Pt2SnSi (P21/m)

This crystal was modelled from Pt2GaSi (P21/m; itself a constructed crystal) by replacing Ga by Sn.

How was it computed?
VASP relaxed the cell in PBEsol, with PBE PAW potentials (Si, Sn_d, Pt), a 450 eV cutoff, Gaussian smearing of 0.1 eV. A copy was also relaxed with the machine-learned potential MACE-MPA-0.

Computing times, on virtual CPUs of a shared Intel Xeon server
Method | k-points | One run
PBEsol (VASP) | 6×10×6 | 3.6 min on 1 CPU
r2SCAN-L (VASP) | 6×10×6 | 3.6 min on 2 CPUs
r2SCAN (VASP) | 6×10×6 | 3.1 min on 6 CPUs
MACE-MPA-0 | n/a | under 1 s on 1 CPU
One run is the wall time to compute the 8-atom cell from scratch, at fixed geometry with those k-points, plus any analysis of its bands, orbitals and charges, which differs between methods.

The relaxed crystal lies within 0.1 Å of the higher symmetry Pmmn. In a test of crystals so near a higher symmetry, about one in twenty had stopped over 1 meV per atom short of its minimum. The density of states is a broadened average over interpolated bands, and can be 20% or more from the value at the Fermi level itself.

What does the calculation predict?
Formation energy (eV/atom): PBEsol gives −0.636, MACE-MPA-0 gives −0.604
Volume per atom (Å³): PBEsol gives 17.75, MACE-MPA-0 gives 18.29
Density of states at E_F (states/eV per atom): PBEsol gives 0.33

It has no band gap in PBEsol.

What is known of its stability?
At 0 K, MACE-MPA-0 finds it unstable, with imaginary vibration in a supercell of 64 atoms (down to 34i cm⁻¹).

Where are the atoms?
data_Pt2SnSi
_symmetry_space_group_name_H-M 'P21/m'
_symmetry_Int_Tables_number 11
_cell_length_a 5.386
_cell_length_b 3.87
_cell_length_c 6.812
_cell_angle_alpha 90
_cell_angle_beta 90.06
_cell_angle_gamma 90
loop_
_atom_site_label
_atom_site_fract_x
_atom_site_fract_y
_atom_site_fract_z
Si1 0.2487 0.25 0.0853
Sn1 0.7492 0.25 0.4204
Pt1 0.0041 0.75 0.2134
Pt2 0.4961 0.75 0.2115